Relaxed surfaces of Tl3SiGa3Se8 (P-42c)

Miller indices refer to the conventional cell with roughly a = 8.1 Å, c = 12.4 Å. A slab's termination, or an adsorbate's site, needn't be the most stable one. Unless it was free, the lattice is the bulk crystal's, which may come from another functional.

A (110) slab (12 Ga, 32 Se, 4 Si and 12 Tl atoms), relaxed in r2SCAN+rVV10 with the first 14 atoms held:
60
Lattice="11.4128 0 0 0 12.3921 0 0 0 25.8128" pbc="T T F"
Se 5.707 1.643 11.835
Se 5.706 7.839 11.835
Se 11.389 4.65 11.914
Se 0.024 10.846 11.914
Tl 2.853 0.406 12.906
Tl 8.56 3.098 12.906
Tl 2.853 5.79 12.906
Tl 8.56 6.603 12.906
Tl 2.853 9.294 12.906
Tl 8.56 11.986 12.906
Se 5.73 4.65 13.899
Se 5.683 10.846 13.899
Se 0 1.643 13.978
Se 0 7.839 13.978
Tl 8.732 9.221 7.514
Tl 2.706 0.057 7.559
Tl 2.629 6.032 7.557
Se 11.359 4.661 8.185
Se 0.008 10.832 8.209
Se 5.682 1.657 8.256
Se 5.685 7.852 8.273
Ga 5.733 0.035 10.022
Se 1.828 1.534 10.045
Si 5.714 3.094 10.026
Ga 11.366 3.103 10.024
Se 7.488 4.547 9.966
Ga 11.351 6.171 10.043
Si 5.692 9.285 10.045
Se 7.48 10.742 10.011
Se 3.934 10.78 10.049
Ga 11.338 0.01 10.075
Se 9.524 1.551 10.055
Se 3.931 4.566 10.06
Ga 5.744 6.192 10.051
Se 1.862 7.676 10.072
Se 9.562 7.801 10.072
Ga 0.062 9.3 10.074
Se 7.569 1.48 15.741
Se 3.855 1.605 15.741
Ga 5.769 3.104 15.738
Ga 5.632 6.206 15.738
Si 11.399 3.089 15.767
Se 1.774 4.546 15.802
Se 9.64 4.584 15.764
Ga 0.026 6.231 15.791
Se 3.818 7.747 15.758
Se 7.534 7.73 15.768
Si 0.008 9.29 15.787
Ga 5.66 9.299 15.788
Se 1.782 10.743 15.847
Se 9.637 10.762 15.752
Ga 0.038 12.388 15.762
Ga 5.644 12.367 15.77
Se 11.392 1.656 17.54
Se 5.715 4.635 17.604
Se 11.388 7.853 17.557
Se 5.653 10.857 17.628
Tl 3.025 3.025 18.299
Tl 8.412 6.253 18.254
Tl 8.336 12.228 18.256

A (100) slab (12 Ga, 32 Se, 4 Si and 12 Tl atoms), relaxed in r2SCAN+rVV10 with the first 22 atoms held:
60
Lattice="8.0701 0 0 0 12.3921 0 0 0 29.0973" pbc="T T F"
Ga 4.035 0 12.495
Tl 0 0.406 12.495
Ga 4.035 3.098 12.495
Tl 0 5.79 12.495
Ga 4.035 6.196 12.495
Tl 0 9.294 12.495
Ga 4.035 9.294 12.495
Se 2.736 1.546 13.827
Se 5.334 4.65 13.827
Se 2.703 7.742 13.794
Se 5.367 10.846 13.794
Se 6.81 1.643 15.271
Se 1.26 4.553 15.271
Se 6.811 7.839 15.27
Se 1.259 10.749 15.27
Ga 0 0 16.53
Si 0 3.098 16.53
Tl 4.035 3.098 16.53
Ga 0 6.196 16.53
Tl 4.035 6.603 16.53
Si 0 9.294 16.53
Tl 4.035 11.986 16.53
Se 6.847 1.645 7.142
Se 1.223 4.551 7.142
Se 6.833 7.856 7.131
Se 1.237 10.732 7.131
Si 0 3.098 8.404
Ga 8.054 6.2 8.389
Si 0 9.294 8.398
Ga 0.016 12.388 8.389
Tl 4.035 3.098 8.621
Tl 4.079 6.646 8.664
Tl 3.991 11.942 8.664
Se 1.264 1.642 9.682
Se 6.806 4.554 9.682
Se 1.238 7.83 9.686
Se 6.832 10.759 9.686
Se 5.306 1.54 11.102
Se 2.764 4.656 11.102
Se 5.371 7.74 11.174
Se 2.699 10.848 11.174
Se 1.27 1.639 17.769
Se 6.8 4.557 17.769
Se 1.256 7.837 17.785
Se 6.815 10.751 17.785
Se 5.319 1.511 19.071
Se 2.751 4.685 19.071
Se 5.428 7.739 19.147
Se 2.642 10.849 19.147
Ga 4.035 3.098 20.431
Ga 3.99 0.009 20.485
Ga 4.08 6.187 20.485
Ga 4.035 9.294 20.452
Tl 0.01 0.46 20.552
Tl 8.06 5.736 20.552
Tl 0 9.294 20.557
Se 2.721 1.594 21.743
Se 5.35 4.602 21.743
Se 2.732 7.734 21.717
Se 5.338 10.854 21.717

A (212) slab (24 Ga, 64 Se, 8 Si and 24 Tl atoms), relaxed in r2SCAN+rVV10 with the first 58 atoms held:
120
Lattice="14.7882 0 0 -4.4039 17.4996 0 0 0 25.7242" pbc="T T F"
Ga 8.182 0.198 10.523
Si 3.384 4.573 10.523
Ga -1.414 8.948 10.523
Tl 1.182 13.323 10.523
Si 8.576 13.323 10.523
Tl 1.129 0.284 10.728
Se 5.291 3.311 10.768
Se 0.59 7.625 10.812
Se 10.483 12.06 10.769
Se 5.801 16.395 10.773
Se 12.806 1.946 11.332
Se 1.478 3.513 11.251
Se 11.352 7.856 11.277
Se 3.192 10.737 11.345
Se 6.67 12.262 11.251
Se 1.774 16.564 11.264
Se 8.044 6.327 11.449
Se -1.551 15.076 11.449
Se 3.916 6.45 11.743
Se 9.108 15.2 11.742
Se 8.751 2.154 11.829
Se -0.827 10.924 11.79
Tl 13.034 5.141 11.878
Ga 10.778 0.852 12.082
Ga 5.98 5.227 12.082
Ga 1.182 9.601 12.082
Tl 8.576 9.601 12.082
Ga 11.172 13.976 12.082
Tl 4.119 14.062 12.287
Tl 5.64 1.419 13.437
Ga 13.374 1.505 13.642
Tl 1.182 5.88 13.642
Si 8.576 5.88 13.642
Ga 3.778 10.255 13.642
Si -1.02 14.63 13.642
Tl 11.513 10.341 13.846
Se 0.59 0.182 13.931
Se 10.483 4.617 13.888
Se 5.801 8.951 13.892
Se 0.887 13.367 13.887
Se 11.352 0.412 14.395
Se 6.67 4.819 14.37
Se 1.774 9.121 14.382
Se -2.926 13.569 14.37
Se 3.192 3.294 14.464
Se 8.402 12.002 14.451
Se -1.551 7.633 14.568
Se 3.641 16.384 14.568
Se -0.827 3.48 14.909
Se 9.108 7.757 14.861
Se 4.347 12.21 14.948
Se -0.488 16.506 14.861
Tl 8.63 15.197 14.996
Ga 1.182 2.158 15.201
Tl 8.576 2.158 15.201
Ga 11.172 6.533 15.201
Ga 6.374 10.908 15.201
Ga 1.576 15.283 15.201
Tl 5.579 3.488 7.52
Tl 5.688 16.541 7.586
Se 0.116 1.951 7.723
Se 11.028 2.229 7.693
Se 10.183 6.265 7.689
Se 5.291 10.671 7.678
Se 0.536 15.074 7.691
Tl 0.916 7.974 7.759
Se 1.38 11.127 7.775
Ga 8.129 7.354 8.002
Se -3.539 15.243 8.036
Ga -1.501 16.211 7.975
Si 12.972 3.013 8.073
Se 6.026 6.513 8.072
Si 3.393 11.748 8.075
Se 7.591 0.685 8.218
Se -1.948 9.333 8.199
Se 2.855 5.054 8.333
Se 8.107 13.682 8.301
Se -1.285 5.106 8.638
Se 3.573 0.865 8.679
Se 8.752 9.526 8.669
Tl -1.849 12.615 8.737
Se 3.96 13.826 8.704
Ga 10.811 8.244 8.936
Ga 6.083 12.605 8.946
Ga 0.844 3.926 8.964
Tl 8.767 16.87 8.98
Ga 1.187 17.019 8.961
Tl 8.623 3.946 9.196
Tl 5.684 8.742 10.326
Tl 4.085 6.752 15.521
Tl 1.102 11.613 16.626
Ga 3.744 2.866 16.789
Si -1.065 7.216 16.785
Ga 8.963 11.566 16.783
Si 4.158 15.906 16.76
Tl -3.496 16.166 16.841
Se 5.807 1.545 16.928
Tl 11.725 2.754 16.977
Se 0.831 5.944 17.029
Se 11.036 10.321 17.035
Se 6.06 14.626 16.988
Se 1.748 1.759 17.513
Se 11.818 6.171 17.499
Se 6.975 10.395 17.477
Se 2.252 14.859 17.485
Ga -3.097 12.516 17.639
Ga 6.495 3.717 17.693
Se 8.654 4.377 17.697
Ga 1.606 8.093 17.719
Se -1.056 13.485 17.807
Ga 6.831 16.74 17.77
Se 3.733 8.783 17.902
Se 13.245 0.199 17.99
Se 9.097 0.274 17.964
Se -0.526 9.104 17.972
Se 9.6 13.575 17.965
Se 4.46 4.786 18.073
Tl 8.69 7.437 18.065
Tl 4.29 11.792 18.153
Tl -0.424 16.692 18.263

A (101) slab (12 Ga, 32 Se, 4 Si and 12 Tl atoms), relaxed in r2SCAN+rVV10 with the first 25 atoms held:
60
Lattice="8.0701 0 0 0 14.7882 0 0 0 26.7686" pbc="T T F"
Se 6.81 12.448 10.695
Ga 4.035 2.99 10.854
Ga 0 10.384 10.854
Se 6.811 8.32 11.013
Se 5.334 0.968 11.127
Se 1.26 0.099 12.283
Se 2.703 7.596 12.303
Tl 0 5.586 12.545
Ga 4.035 5.586 12.545
Si 0 12.98 12.545
Tl 4.035 12.98 12.545
Se 2.703 3.577 12.786
Se 1.26 11.074 12.806
Se 5.334 10.205 13.962
Se 6.811 2.853 14.076
Ga 0 0.788 14.235
Ga 4.035 8.182 14.235
Se 6.81 13.512 14.394
Tl 4.035 1.129 14.457
Se 5.367 6.178 14.48
Tl 0 8.523 14.457
Se 1.259 5.291 15.664
Se 2.736 12.806 15.657
Si 0 3.384 15.926
Ga 4.035 10.778 15.926
Se 5.325 14.574 7.203
Se 6.83 7.293 7.328
Se 6.884 3.122 7.524
Tl 4.231 4.767 7.52
Tl 7.837 12.458 7.484
Se 5.39 10.518 7.666
Ga 4.421 12.54 7.92
Ga 7.668 5.175 7.954
Se 2.723 2.423 8.907
Se 1.256 9.743 8.893
Ga 4.039 0.426 9.132
Si 0.015 7.838 9.145
Se 2.722 13.162 9.447
Se 1.291 5.941 9.459
Tl 7.94 2.669 10.451
Tl 4.106 10.064 10.465
Se 5.331 5.02 10.594
Se 1.229 1.469 16.235
Se 2.786 8.719 16.403
Se 5.418 0.636 17.364
Tl 3.978 5.536 17.444
Se 7.046 8.138 17.405
Tl 0.202 13.039 17.517
Ga 4.072 13.39 17.61
Ga 0.071 5.957 17.654
Se 6.858 3.937 17.821
Se 5.426 11.408 17.806
Si 1 8.703 18.296
Ga 3.699 1.345 18.8
Se 1.415 10.598 19.257
Se 2.794 3.338 19.353
Se 1.557 6.782 19.381
Tl 4.239 9.181 19.437
Tl 0.315 1.564 19.452
Se 2.763 14.082 19.522

A (212) slab (24 Ga, 64 Se, 8 Si and 24 Tl atoms), relaxed in r2SCAN+rVV10 with the first 49 atoms held:
120
Lattice="14.7882 0 0 -4.4039 17.4996 0 0 0 26.6697" pbc="T T F"
Se 1.478 3.513 11.047
Se 6.67 12.262 11.047
Se 12.806 1.946 11.127
Se 11.352 7.856 11.072
Se 3.192 10.737 11.14
Se 1.774 16.564 11.059
Se 8.044 6.327 11.245
Se -1.551 15.076 11.244
Se 3.916 6.45 11.538
Se 9.108 15.2 11.537
Se 8.751 2.154 11.624
Se -0.827 10.924 11.586
Tl 13.034 5.141 11.673
Ga 10.778 0.852 11.878
Ga 5.98 5.227 11.878
Ga 1.182 9.601 11.878
Tl 8.576 9.601 11.878
Ga 11.172 13.976 11.878
Tl 4.119 14.062 12.082
Tl 5.64 1.419 13.233
Ga 13.374 1.505 13.437
Tl 1.182 5.88 13.437
Si 8.576 5.88 13.437
Ga 3.778 10.255 13.437
Si -1.02 14.63 13.437
Tl 11.513 10.341 13.642
Se 0.59 0.182 13.726
Se 10.483 4.617 13.683
Se 5.801 8.951 13.687
Se 0.887 13.367 13.682
Se 11.352 0.412 14.191
Se 6.67 4.819 14.165
Se 1.774 9.121 14.178
Se 8.402 12.002 14.246
Se -2.926 13.569 14.165
Se 3.192 3.294 14.259
Se -1.551 7.633 14.363
Se 3.641 16.384 14.363
Se -0.827 3.48 14.704
Se 9.108 7.757 14.656
Se 4.347 12.21 14.743
Se -0.488 16.506 14.657
Tl 8.63 15.197 14.792
Ga 1.182 2.158 14.996
Tl 8.576 2.158 14.996
Ga 11.172 6.533 14.996
Ga 6.374 10.908 14.996
Ga 1.576 15.283 14.996
Tl 4.119 6.619 15.201
Tl 5.573 3.312 7.306
Se 0.112 1.975 7.535
Se 11.064 2.189 7.486
Se 10.2 6.273 7.463
Tl 0.908 8.008 7.538
Se 5.286 10.692 7.469
Se 0.52 15.121 7.494
Se 1.385 11.16 7.593
Si 12.971 3.056 7.835
Ga 8.135 7.327 7.811
Ga -1.511 16.25 7.789
Se 6.057 6.442 7.92
Si 3.403 11.802 7.862
Se 7.595 0.681 8.008
Se -1.966 9.364 7.994
Se -3.574 15.352 7.952
Se 2.863 5.068 8.138
Se 8.14 13.661 8.101
Tl -1.949 12.73 8.446
Se 3.545 0.906 8.512
Se -1.279 5.139 8.451
Se 8.74 9.508 8.494
Se 3.981 13.868 8.474
Tl 8.224 16.954 8.645
Ga 10.811 8.241 8.714
Ga 6.084 12.64 8.727
Ga 0.845 3.946 8.755
Ga 1.193 17.089 8.751
Tl 8.663 3.862 8.933
Tl 5.695 8.734 10.047
Tl 1.111 13.305 10.218
Ga 8.175 0.201 10.285
Si 3.376 4.581 10.321
Ga -1.449 8.981 10.309
Si 8.585 13.309 10.313
Tl 0.982 0.21 10.406
Se 5.282 3.305 10.563
Se 0.571 7.635 10.597
Se 10.496 12.044 10.601
Se 5.788 16.391 10.61
Tl 1.181 11.601 16.319
Ga 3.809 2.819 16.53
Si -1.095 7.229 16.574
Ga 8.969 11.578 16.567
Si 4.161 15.913 16.551
Tl -3.563 16.142 16.615
Tl 11.658 2.721 16.676
Se 0.855 5.971 16.743
Se 5.817 1.51 16.814
Se 6.07 14.637 16.791
Se 11.023 10.302 16.856
Se 1.784 1.759 17.336
Se 11.827 6.162 17.311
Se 6.983 10.419 17.286
Se 2.271 14.833 17.281
Ga 1.652 8.164 17.388
Ga -3.085 12.484 17.459
Ga 6.519 3.648 17.585
Se 8.626 4.415 17.632
Se 3.796 8.736 17.645
Ga 6.837 16.753 17.56
Se -0.492 9.1 17.749
Se -1.002 13.347 17.704
Se 13.244 0.231 17.815
Se 9.099 0.272 17.774
Tl 8.694 7.538 17.834
Se 9.631 13.575 17.778
Se 4.442 4.773 17.862
Tl 4.285 11.771 17.92
Tl -0.483 16.366 18.022
Tl 1.639 4.152 19.193

A (312) slab (30 Ga, 80 Se, 10 Si and 30 Tl atoms), relaxed in r2SCAN+rVV10 with the first 51 atoms held:
150
Lattice="16.8468 0 0 1.3838 20.3015 0 0 0 26.5789" pbc="T T F"
Se 5.679 12.93 11.145
Se 5.019 2.75 11.164
Se 12.291 4.949 11.92
Se 9.576 8.313 11.882
Tl 6.79 9.983 11.947
Tl 15.213 9.983 11.947
Se 12.983 15.099 11.919
Se 10.236 18.493 11.863
Ga 6.145 4.68 12.102
Si 14.568 4.68 12.102
Ga 6.836 14.831 12.102
Si 15.26 14.831 12.102
Se 8.547 4.405 12.261
Se 9.239 14.582 12.3
Tl 6.883 19.679 12.257
Tl 15.307 19.679 12.257
Se 11.08 1.023 12.434
Se 11.773 11.173 12.435
Se 15.638 6.497 13.021
Se 16.33 16.647 13.021
Se 1.468 3.197 13.082
Se 2.16 13.374 13.121
Ga 3.866 2.944 13.282
Ga 12.289 2.944 13.282
Tl 4.212 8.02 13.282
Tl 12.635 8.02 13.282
Ga 4.558 13.095 13.282
Ga 12.981 13.095 13.282
Se 14.705 2.781 13.393
Se 15.396 12.932 13.393
Se 1.153 9.43 13.524
Se 1.813 19.609 13.505
Se 4.987 4.871 14.222
Se 5.711 14.993 14.242
Se 7.733 1.477 14.279
Se 8.425 11.628 14.28
Tl 2.924 16.663 14.307
Tl 11.347 16.663 14.307
Ga 1.587 1.209 14.462
Si 10.01 1.209 14.462
Ga 2.279 11.359 14.462
Si 10.702 11.359 14.462
Tl 1.634 6.056 14.617
Tl 10.057 6.056 14.617
Se 4.681 11.084 14.621
Se 3.989 0.96 14.66
Se 7.215 7.702 14.794
Se 7.907 17.852 14.794
Se 11.081 3.025 15.381
Se 14.449 9.876 15.441
Se 11.772 13.176 15.381
Se 3.808 1.782 7.283
Se 4.486 11.849 7.266
Tl 7.607 16.823 7.547
Tl 6.511 6.25 7.716
Se 3.33 7.873 7.681
Se 3.992 18.113 7.687
Se 7.955 13.436 7.93
Se 7.425 3.171 7.975
Si 6.585 11.799 7.98
Si 5.882 1.713 8.058
Se 9.953 0.035 8.408
Se 10.603 10.201 8.376
Ga 4.526 9.734 8.536
Ga 5.147 20 8.577
Se 6.984 9.723 8.678
Tl 13.426 14.763 8.678
Se 9.538 6.276 8.752
Tl 4.933 14.929 8.79
Se 10.305 16.362 8.8
Se 7.588 19.921 8.812
Ga 12.833 10.153 9.13
Ga 13.592 20.225 9.09
Se 13.579 1.688 9.374
Se 16.833 8.376 9.445
Tl 10.913 3.315 9.524
Se 14.248 11.886 9.479
Se 17.51 18.537 9.46
Si 2.228 8.092 9.682
Ga 10.683 8.181 9.707
Si 2.916 18.279 9.713
Ga 11.394 18.33 9.739
Tl 2.163 3.304 9.943
Se 13.1 7.945 9.898
Tl 10.678 12.955 9.907
Se 13.803 18.013 9.901
Se 15.582 4.52 10.059
Se 16.315 14.647 10.068
Tl 2.26 12.875 10.16
Se 3.346 9.897 10.628
Se 6.741 16.8 10.646
Se 6.058 6.677 10.716
Se 3.979 20.088 10.673
Tl 16.347 1.317 10.933
Tl 8.193 1.462 10.9
Ga 8.476 6.403 10.911
Ga 16.777 6.449 10.889
Ga 9.172 16.546 10.94
Ga 17.469 16.61 10.895
Se 2.368 6.25 11.049
Se 3.056 16.379 11.006
Se 15.138 20.087 15.446
Ga 9.113 19.766 15.644
Ga 8.392 9.634 15.662
Ga 16.872 9.578 15.681
Se 11.538 19.6 15.746
Ga 17.541 19.757 15.668
Se 13.31 6.032 15.831
Se 10.82 9.461 15.76
Tl 8.69 14.56 15.781
Tl 17.351 14.73 15.842
Se 14.149 16.064 15.849
Se 0.447 1.405 16.559
Se 3.872 8.177 16.622
Se 1.165 11.518 16.574
Se 4.547 18.391 16.611
Tl 14.563 3.328 16.687
Tl 6.31 2.984 16.775
Si 6.143 7.887 16.835
Ga 15.226 18.04 16.781
Si 6.824 18.084 16.816
Ga 14.553 7.893 16.858
Tl 14.737 12.637 16.87
Se 16.922 7.588 16.999
Tl 5.842 12.75 17.004
Se 17.618 17.79 17.012
Se 2.416 4.313 17.199
Ga 3.987 5.907 17.36
Se 3.238 14.427 17.383
Ga 4.633 16.173 17.475
Se 10.591 16.428 17.688
Se 7.925 19.868 17.745
Tl 3.279 1.45 17.788
Se 9.777 6.32 17.811
Se 7.217 9.678 17.766
Tl 11.976 1.08 17.942
Ga 12.214 6.235 18.01
Ga 13.025 16.219 17.984
Se 6.243 5.976 18.103
Se 6.932 16.2 18.111
Se 9.233 12.636 18.326
Se 8.865 2.215 18.394
Ga 10.135 4.095 18.51
Ga 10.845 14.189 18.574
Se 13.337 8.115 18.911
Se 14.026 18.2 18.888
Tl 10.472 9.748 18.955
Se 12.379 4.123 19.223
Tl 10.882 19.144 19.209
Se 13.046 14.201 19.321

A (102) slab (18 Ga, 48 Se, 6 Si and 18 Tl atoms), relaxed in r2SCAN+rVV10 with the first 30 atoms held:
90
Lattice="8.0701 0 0 0 20.3486 0 0 0 27.6578" pbc="T T F"
Se 5.334 6.121 12.135
Se 5.367 16.322 12.115
Se 1.26 1.147 12.163
Tl 0 7.872 12.227
Se 1.259 11.321 12.163
Si 0 3.032 12.55
Tl 4.035 3.032 12.55
Ga 4.035 8.119 12.55
Si 0 13.207 12.55
Ga 4.035 18.294 12.55
Se 1.26 4.917 12.937
Se 1.259 15.092 12.936
Tl 0 18.541 12.872
Se 5.367 10.091 12.985
Se 5.334 20.292 12.964
Se 6.81 2.919 14.471
Se 6.811 13.093 14.471
Se 2.703 8.031 14.567
Se 2.736 18.178 14.587
Tl 4.035 14.846 14.685
Ga 0 4.919 15.007
Tl 0 10.006 15.007
Ga 4.035 10.006 15.007
Ga 0 15.093 15.007
Ga 4.035 20.18 15.007
Tl 4.035 5.167 15.329
Se 2.736 1.834 15.427
Se 2.703 11.982 15.447
Se 6.811 6.919 15.543
Se 6.81 17.093 15.543
Se 1.061 7.666 6.788
Se 0.999 17.714 6.914
Se 5.499 2.282 7.137
Se 5.318 12.332 7.171
Tl 7.711 14.191 7.292
Tl 3.998 9.115 7.487
Tl 7.945 4.309 7.615
Se 1.348 1.102 8.025
Ga 4.463 4.066 8.008
Ga 4.363 14.191 8.039
Se 5.332 16.331 8.013
Se 5.403 6.245 8.056
Si 0.446 9.219 8.079
Se 1.366 11.26 8.103
Si 0.459 19.395 8.052
Se 2.732 4.211 9.606
Se 6.849 9.269 9.57
Se 6.908 19.463 9.612
Tl 4.147 0.92 9.707
Se 2.691 14.35 9.685
Tl 0.066 16.419 10.042
Ga 0.04 1.191 10.086
Ga 4.053 6.204 10.087
Ga 8.056 11.34 10.126
Ga 4.049 16.378 10.091
Se 2.78 8.233 10.431
Tl 4.053 11.48 10.423
Se 2.74 18.362 10.479
Se 6.861 3.178 10.582
Se 6.806 13.315 10.606
Se 1.281 15.076 17.047
Se 1.244 4.894 17.092
Se 5.308 9.905 17.055
Se 5.314 20.105 17.074
Tl 8.016 1.588 17.433
Ga 4.066 1.778 17.439
Si 0.052 16.974 17.435
Si 0.011 6.793 17.463
Ga 4.011 11.912 17.488
Tl 4.023 16.976 17.655
Se 1.28 18.909 17.737
Se 1.269 8.682 17.824
Se 5.301 13.932 17.821
Se 5.407 3.773 17.871
Tl 7.937 12.097 18.015
Se 6.751 6.709 19.323
Se 6.895 16.861 19.362
Se 2.704 1.839 19.459
Ga 3.713 4.012 19.496
Ga 7.656 8.909 19.508
Se 2.728 11.937 19.544
Ga 7.762 19.058 19.512
Ga 3.646 14.127 19.57
Tl 4.13 8.971 19.964
Tl 4.301 19.475 20.257
Tl 0.346 4.015 20.404
Se 7.022 0.547 20.55
Se 3.027 16.076 20.457
Se 2.833 5.724 20.638
Se 6.842 10.65 20.617

A (111) slab (12 Ga, 32 Se, 4 Si and 12 Tl atoms), relaxed in r2SCAN+rVV10 with the first 23 atoms held:
60
Lattice="11.4128 0 0 5.7064 13.6428 0 0 0 24.7665" pbc="T T F"
Se 9.552 10.263 10.46
Se 11.436 6.687 10.835
Tl 2.853 4.862 11.087
Si 5.706 11.683 11.087
Ga 11.413 11.683 11.087
Se 11.413 3.092 11.452
Se 7.488 13.005 11.696
Se 15.338 13.005 11.696
Se 5.707 9.617 12.097
Tl 8.56 7.307 12.213
Ga 5.706 0.854 12.383
Ga 11.413 0.854 12.383
Se 5.683 5.856 12.638
Tl 14.266 8.045 12.553
Se 3.846 2.268 13.008
Se 7.567 2.249 13.051
Se 11.389 12.315 13.427
Ga 5.706 3.668 13.679
Si 11.413 3.668 13.679
Tl 8.56 10.49 13.679
Se 11.412 8.72 14.044
Se 9.631 4.99 14.288
Se 13.194 4.99 14.287
Se 11.443 8.291 7.48
Tl 8.88 9.961 7.484
Se 9.47 4.689 7.836
Ga 11.277 3.194 7.85
Se 13.169 4.593 7.889
Se 11.278 0.962 8.23
Ga 11.34 6.092 8.465
Tl 14.269 12.766 8.581
Se 5.741 11.143 8.86
Se 5.578 3.944 9.093
Si 5.665 6.06 9.091
Se 3.899 7.426 9.096
Se 7.472 7.386 9.135
Tl 2.632 1.639 9.507
Ga 5.674 8.937 9.78
Ga 11.476 8.861 9.809
Tl 8.439 2.512 9.932
Se 5.739 0.215 10.046
Se 13.292 10.303 10.475
Se 11.417 1.613 14.688
Tl 14.486 12.831 14.822
Ga 5.777 6.481 14.974
Ga 11.38 6.494 14.978
Tl 3.111 0.106 15.151
Se 5.855 11.651 15.437
Se 3.896 7.913 15.625
Se 7.578 7.924 15.613
Ga 5.75 9.418 15.677
Se 5.69 4.306 16.012
Tl 8.186 2.394 16.177
Si 11.477 9.247 16.288
Se 5.629 0.747 16.911
Se 9.704 10.578 16.876
Se 13.266 10.577 16.851
Ga 11.49 12.15 16.898
Tl 2.956 5.408 17.247
Se 11.463 7.197 17.278
